Relaxed structures: P-3m1 La2O3(01-11) on F-43m BeSe(110)

4 cells of La2O3(01-11) on 6 of BeSe(110), with [1-213] along [1-10]; the film is strained by +3.9% and −0.7% in the plane and −1.4% along its normal. The learned potential PET-MAD placed the film on the substrate, for up to three pairs of terminations. DFT then relaxed up to 6 Å on each side of the interface, with the rest of the substrate held and the rest of the film rigid, and the same atoms of each slab alone.

The interface (60 Be, 56 La, 84 O and 60 Se atoms), relaxed in r2SCAN+rVV10:
260
Lattice="-7.291 0 0 -3.6455 -15.4665 0 0 0 51.2" pbc="T T F"
Se -7.289 -14.259 6.71
Se -3.643 -14.259 6.71
Se -7.289 -9.103 6.71
Se -3.643 -9.103 6.71
Se -7.289 -3.948 6.71
Se -3.643 -3.948 6.71
Be -9.112 -13.257 7.258
Be -5.466 -13.257 7.258
Be -9.112 -8.102 7.258
Be -5.466 -8.102 7.258
Be -5.466 -2.946 7.258
Be -1.821 -2.946 7.258
Be -7.288 -15.455 8.588
Be -3.643 -15.455 8.588
Be -7.288 -10.3 8.588
Be -3.643 -10.3 8.588
Be -7.288 -5.144 8.588
Be -3.643 -5.144 8.588
Se -9.112 -11.595 8.65
Se -5.467 -11.595 8.65
Se -5.467 -6.44 8.65
Se -1.821 -6.44 8.65
Se -5.467 -1.284 8.65
Se -1.821 -1.284 8.65
Se -7.29 -14.186 10.457
Se -3.645 -14.186 10.457
Be -9.112 -12.893 10.479
Be -5.467 -12.893 10.479
Se -7.29 -9.031 10.457
Se -3.645 -9.031 10.457
Be -9.112 -7.738 10.479
Be -5.467 -7.738 10.479
Se -7.29 -3.875 10.457
Se -3.645 -3.875 10.457
Be -5.467 -2.582 10.479
Be -1.821 -2.582 10.479
Se -9.114 -11.6 12.279
Se -5.468 -11.6 12.279
Be -7.291 -10.311 12.279
Be -3.646 -10.311 12.279
Se -5.468 -6.444 12.279
Se -1.823 -6.444 12.279
Be -7.291 -5.155 12.279
Be -3.646 -5.155 12.279
Se -5.468 -1.289 12.279
Se -1.823 -1.289 12.279
Be -3.646 0 12.279
Be 0 0 12.279
Se -7.291 -14.178 14.101
Se -3.646 -14.178 14.101
Be -9.114 -12.889 14.101
Be -5.468 -12.889 14.101
Se -7.291 -9.022 14.101
Se -3.646 -9.022 14.101
Be -5.468 -7.733 14.101
Be -1.823 -7.733 14.101
Se -7.291 -3.867 14.101
Se -3.646 -3.867 14.101
Be -5.468 -2.578 14.101
Be -1.823 -2.578 14.101
Se -9.114 -11.6 15.924
Se -5.468 -11.6 15.924
Be -7.291 -10.311 15.924
Be -3.646 -10.311 15.924
Se -5.468 -6.444 15.924
Se -1.823 -6.444 15.924
Be -7.291 -5.155 15.924
Be -3.646 -5.155 15.924
Se -5.468 -1.289 15.924
Se -1.823 -1.289 15.924
Be -3.646 0 15.924
Be 0 0 15.924
Se -7.291 -14.178 17.747
Se -3.646 -14.178 17.747
Be -9.114 -12.889 17.747
Be -5.468 -12.889 17.747
Se -7.291 -9.022 17.747
Se -3.646 -9.022 17.747
Be -5.468 -7.733 17.747
Be -1.823 -7.733 17.747
Se -7.291 -3.867 17.747
Se -3.646 -3.867 17.747
Be -5.468 -2.578 17.747
Be -1.823 -2.578 17.747
Be -3.647 -10.33 19.55
Be -7.285 -5.173 19.528
Be -3.632 -5.165 19.528
Se -5.456 -1.27 19.538
Be -7.289 -0.003 19.535
Be -7.279 -15.437 19.611
Se -9.103 -11.603 19.575
Se -5.471 -11.61 19.584
Be -7.281 -10.298 19.604
Se -5.459 -6.464 19.598
Se -1.817 -6.469 19.561
Se -1.818 -1.28 19.564
Se -3.641 -14.176 21.344
Se -7.263 -3.816 21.31
Se -3.616 -3.79 21.307
Be -9.075 -12.928 21.391
Be -5.508 -12.909 21.43
Se -3.651 -9.04 21.423
Be -9.071 -7.787 21.386
Be -5.499 -7.777 21.447
Be -5.437 -2.529 21.362
Be -1.786 -2.504 21.434
Se -7.28 -14.214 21.48
Se -7.283 -9.069 21.481
Be -3.63 -5.415 22.642
Be -3.707 -10.781 22.733
Be -7.258 -5.415 22.696
Be -7.259 -0.343 22.744
Se -1.806 -6.426 23.17
Se -5.453 -1.359 23.198
Se -5.472 -11.774 23.338
Se -9.174 -11.738 23.255
Se -5.442 -6.413 23.327
Se -1.731 -1.352 23.319
Be -7.314 -10.4 23.448
Be -7.206 -15.418 23.513
O -7.41 -9.827 24.811
O -7.249 -14.945 24.948
O -2.659 -3.513 25.534
La -8.925 -13.522 26
La -9.478 -9.497 26.025
La -4.16 -1.892 25.981
O -1.856 -7.37 26.082
La -3.302 -5.606 26.073
La -5.173 -14.389 26.418
O -6.533 -0.013 26.426
O -3.736 -12.22 26.493
La -5.832 -10.52 26.474
O -4.809 -8.294 26.549
O -5.548 -3.979 26.463
La -7.882 -2.905 26.467
La -6.965 -6.93 26.663
O -6.809 -12.721 26.932
O -2.115 -1.129 27.057
O -8.367 -5.022 27.205
O -7.505 -9.139 27.318
O -9.115 -13.563 28.308
O -2.782 -9.749 28.266
O -3.762 -5.789 28.308
O -4.613 -1.876 28.265
La -3.454 -11.926 28.913
La -4.321 -8.057 28.904
La -5.307 -4.072 28.876
La -6.21 -0.255 28.884
O -4.881 -14.341 28.996
O -6.712 -6.76 29.087
O -7.571 -2.712 29.058
O -5.709 -10.63 29.167
La -7.098 -12.996 29.396
La -2.56 -1.386 29.419
La -8.027 -9.205 29.531
La -1.674 -5.296 29.459
O -7.719 -15.201 30.119
O -8.646 -11.385 30.138
O -2.276 -7.484 30.116
O -3.184 -3.582 30.094
O -3.971 -12.128 31.207
O -4.882 -8.262 31.207
O -5.793 -4.395 31.207
O -6.705 -0.528 31.207
La -4.621 -14.336 31.834
La -5.532 -10.47 31.834
La -6.444 -6.603 31.834
La -7.355 -2.736 31.834
O -6.915 -12.968 32.114
O -7.826 -9.101 32.114
O -1.446 -5.235 32.114
O -2.358 -1.368 32.114
La -8.294 -15.463 32.394
La -9.206 -11.596 32.394
La -2.826 -7.73 32.394
La -3.738 -3.863 32.394
O -9.856 -13.808 33.025
O -3.477 -9.941 33.025
O -4.388 -6.075 33.025
O -5.3 -2.208 33.025
O -5.143 -14.522 34.131
O -6.055 -10.656 34.131
O -6.966 -6.789 34.131
O -7.877 -2.922 34.131
La -6.705 -12.864 34.759
La -7.616 -8.997 34.759
La -1.237 -5.13 34.759
La -2.148 -1.264 34.759
O -8.087 -15.362 35.039
O -8.999 -11.495 35.039
O -2.619 -7.628 35.039
O -3.53 -3.762 35.039
La -10.378 -13.99 35.319
La -3.999 -10.123 35.319
La -4.91 -6.257 35.319
La -5.822 -2.39 35.319
O -4.649 -12.335 35.949
O -5.561 -8.469 35.949
O -6.472 -4.602 35.949
O -7.383 -0.736 35.949
O -7.227 -13.05 37.056
O -8.139 -9.183 37.056
O -1.759 -5.316 37.056
O -2.67 -1.45 37.056
La -7.877 -15.257 37.684
La -8.789 -11.391 37.684
La -2.409 -7.524 37.684
La -3.32 -3.658 37.684
O -10.171 -13.889 37.963
O -3.792 -10.022 37.963
O -4.703 -6.156 37.963
O -5.614 -2.289 37.963
La -5.171 -12.517 38.244
La -6.083 -8.651 38.244
La -6.994 -4.784 38.244
La -0.614 -0.917 38.244
O -5.822 -14.729 38.874
O -6.733 -10.863 38.874
O -7.644 -6.996 38.874
O -1.265 -3.129 38.874
O -9.29 -11.611 39.965
O -2.911 -7.744 39.965
O -3.822 -3.878 39.965
O -4.733 -0.011 39.965
La -9.915 -13.794 40.57
La -3.535 -9.928 40.57
La -4.446 -6.061 40.57
La -5.358 -2.194 40.57
O -4.903 -12.482 40.947
O -5.815 -8.615 40.947
O -6.726 -4.748 40.947
O -0.346 -0.882 40.947
La -6.301 -14.95 41.189
La -7.212 -11.084 41.189
La -8.123 -7.217 41.189
La -1.744 -3.351 41.189
O -7.883 -13.282 41.795
O -8.794 -9.416 41.795
O -2.415 -5.549 41.795
O -3.326 -1.682 41.795
O -10.358 -14.094 42.837
O -3.978 -10.227 42.837
O -4.89 -6.361 42.837
O -5.801 -2.494 42.837
La -4.624 -12.42 43.448
La -5.535 -8.553 43.448
La -6.447 -4.686 43.448
La -7.358 -0.82 43.448
O -5.893 -14.655 43.593
O -6.804 -10.788 43.593
O -7.715 -6.922 43.593
O -1.336 -3.055 43.593
La -8.358 -13.647 44.046
La -9.27 -9.781 44.046
La -2.89 -5.914 44.046
La -3.802 -2.047 44.046
O -9.877 -11.941 44.593
O -3.498 -8.074 44.593
O -4.409 -4.207 44.593
O -5.321 -0.341 44.593

The strained slab of P-3m1 La2O3(01-11) alone (56 La and 84 O atoms), relaxed in r2SCAN+rVV10:
140
Lattice="-7.291 0 0 -3.6455 -15.4665 0 0 0 33.6" pbc="T T F"
O -7.083 -14.91 7.208
O -7.995 -11.044 7.208
O -8.905 -7.177 7.208
O -2.525 -3.31 7.208
La -8.592 -13.199 7.778
La -2.213 -9.332 7.777
La -3.123 -5.465 7.777
La -4.035 -1.599 7.778
O -3.771 -12.159 8.218
O -4.68 -8.297 8.217
O -5.594 -4.424 8.217
O -6.504 -0.559 8.218
La -5.032 -14.426 8.352
La -5.943 -10.559 8.352
La -6.855 -6.692 8.352
La -7.764 -2.826 8.353
O -6.584 -12.752 8.973
O -7.495 -8.884 8.973
O -8.406 -5.019 8.973
O -2.027 -1.152 8.973
O -9.086 -13.562 10.029
O -2.706 -9.695 10.029
O -3.618 -5.829 10.028
O -4.529 -1.962 10.029
La -3.376 -11.896 10.641
La -4.288 -8.03 10.641
La -5.199 -4.163 10.641
La -6.11 -0.296 10.641
O -4.772 -14.369 10.872
O -5.684 -10.503 10.872
O -6.595 -6.636 10.872
O -7.507 -2.771 10.872
La -7.048 -13.034 11.25
La -7.959 -9.168 11.25
La -1.58 -5.301 11.25
La -2.491 -1.435 11.25
O -7.665 -15.224 11.878
O -8.576 -11.358 11.878
O -2.197 -7.491 11.878
O -3.108 -3.625 11.878
O -3.875 -12.12 12.969
O -4.786 -8.253 12.969
O -5.697 -4.387 12.969
O -6.609 -0.52 12.969
La -4.525 -14.328 13.597
La -5.436 -10.461 13.597
La -6.348 -6.595 13.597
La -7.259 -2.728 13.597
O -6.819 -12.959 13.876
O -7.73 -9.093 13.876
O -1.351 -5.226 13.876
O -2.262 -1.359 13.876
La -8.199 -15.454 14.156
La -9.11 -11.588 14.156
La -2.73 -7.721 14.156
La -3.642 -3.855 14.156
O -9.76 -13.8 14.786
O -3.381 -9.933 14.786
O -4.292 -6.066 14.786
O -5.204 -2.2 14.786
O -5.047 -14.514 15.893
O -5.959 -10.647 15.893
O -6.87 -6.781 15.893
O -7.781 -2.914 15.893
La -6.609 -12.855 16.521
La -7.52 -8.989 16.521
La -8.432 -5.122 16.521
La -2.052 -1.255 16.521
O -7.991 -15.353 16.801
O -8.903 -11.487 16.801
O -2.523 -7.62 16.801
O -3.435 -3.753 16.801
La -10.283 -13.982 17.081
La -3.903 -10.115 17.081
La -4.814 -6.248 17.081
La -5.726 -2.382 17.081
O -4.553 -12.327 17.711
O -5.465 -8.46 17.711
O -6.376 -4.594 17.711
O -7.288 -0.727 17.711
O -7.131 -13.041 18.818
O -8.043 -9.175 18.818
O -1.663 -5.308 18.818
O -2.574 -1.441 18.818
La -7.781 -15.249 19.446
La -8.693 -11.382 19.446
La -2.313 -7.516 19.446
La -3.225 -3.649 19.446
O -10.075 -13.88 19.725
O -3.696 -10.014 19.725
O -4.607 -6.147 19.725
O -5.518 -2.281 19.725
La -5.075 -12.509 20.006
La -5.987 -8.642 20.006
La -6.898 -4.776 20.006
La -0.519 -0.909 20.006
O -5.726 -14.721 20.636
O -6.637 -10.854 20.636
O -7.549 -6.987 20.636
O -1.169 -3.121 20.636
O -9.194 -11.603 21.727
O -2.815 -7.736 21.727
O -3.726 -3.869 21.727
O -4.637 -0.003 21.727
La -9.819 -13.786 22.332
La -3.439 -9.919 22.332
La -4.351 -6.053 22.332
La -5.262 -2.186 22.332
O -4.807 -12.473 22.709
O -5.719 -8.606 22.709
O -6.63 -4.74 22.709
O -0.251 -0.873 22.709
La -6.205 -14.942 22.951
La -7.116 -11.075 22.951
La -8.028 -7.209 22.951
La -1.648 -3.342 22.951
O -7.787 -13.274 23.557
O -8.698 -9.407 23.557
O -2.319 -5.541 23.557
O -3.23 -1.674 23.557
O -10.262 -14.086 24.599
O -3.882 -10.219 24.599
O -4.794 -6.353 24.599
O -5.705 -2.486 24.599
La -4.528 -12.411 25.209
La -5.44 -8.545 25.209
La -6.351 -4.678 25.209
La -7.262 -0.811 25.209
O -5.797 -14.647 25.354
O -6.708 -10.78 25.354
O -7.619 -6.913 25.354
O -1.24 -3.047 25.354
La -8.262 -13.639 25.808
La -9.174 -9.772 25.808
La -2.794 -5.906 25.808
La -3.706 -2.039 25.808
O -9.782 -11.932 26.355
O -3.402 -8.066 26.355
O -4.313 -4.199 26.355
O -5.225 -0.332 26.355
